Relaxed crystal structures

YMgTl (P-62m), relaxed in PBE:
{"group": "P-62m", "cell": {"a": 7.571, "c": 4.671}, "sites": [["Y", "3f", 0.4307, 0, 0], ["Mg", "3g", 0.757, 0, 0.5], ["Tl", "1a", 0, 0, 0], ["Tl", "2d", "1/3", "2/3", 0.5]]}

CsPtTl (P63/mmc), relaxed in PBE:
{"group": "P6_3/mmc", "cell": {"a": 4.744, "c": 11.424}, "sites": [["Cs", "2a", 0, 0, 0], ["Pt", "2c", "1/3", "2/3", 0.25], ["Tl", "2d", "1/3", "2/3", 0.75]]}

KTlPo (F-43m), relaxed in PBE:
{"group": "F-43m", "cell": {"a": 8.26}, "sites": [["K", "4a", 0, 0, 0], ["Tl", "4b", 0.5, 0.5, 0.5], ["Po", "4c", 0.25, 0.25, 0.25]]}

K2TlBi (P63/mmc), relaxed in PBE:
{"group": "P6_3/mmc", "cell": {"a": 5.864, "c": 11.189}, "sites": [["Tl", "2b", 0, 0, 0.25], ["Bi", "2c", "1/3", "2/3", 0.25], ["K", "4f", "1/3", "2/3", 0.5849]]}

K2TlBi (P63mc), relaxed in PBE:
{"group": "P6_3mc", "cell": {"a": 5.856, "c": 11.214}, "sites": [["Tl", "2a", 0, 0, 0.33], ["Bi", "2b", "1/3", "2/3", 0.2969], ["K", "2b", "1/3", "2/3", 0.6346], ["K", "2b", "1/3", "2/3", 0.9642]]}

Cs2TlPb2 (C2/c), relaxed in PBE:
{"group": "C2/c", "cell": {"a": 15.088, "b": 14.188, "c": 10.463, "beta": 93.2}, "sites": [["Cs", "4e", 0, 0.251, 0.25], ["Cs", "4e", 0, 0.9088, 0.25], ["Cs", "8f", 0.6644, 0.0856, 0.0875], ["Tl", "8f", 0.3287, 0.3918, 0.9349], ["Pb", "8f", 0.3777, 0.1791, 0.055], ["Pb", "8f", 0.2533, 0.1918, 0.8031]]}

Cs2TlSn2 (C2/c), relaxed in PBE:
{"group": "C2/c", "cell": {"a": 14.584, "b": 13.944, "c": 10.259, "beta": 88.73}, "sites": [["Cs", "4e", 0, 0.4201, 0.25], ["Cs", "4e", 0, 0.8963, 0.25], ["Cs", "8f", 0.7279, 0.094, 0.0731], ["Tl", "8f", 0.3639, 0.3682, 0.9198], ["Sn", "8f", 0.3589, 0.1611, 0.0607], ["Sn", "8f", 0.2548, 0.1857, 0.816]]}
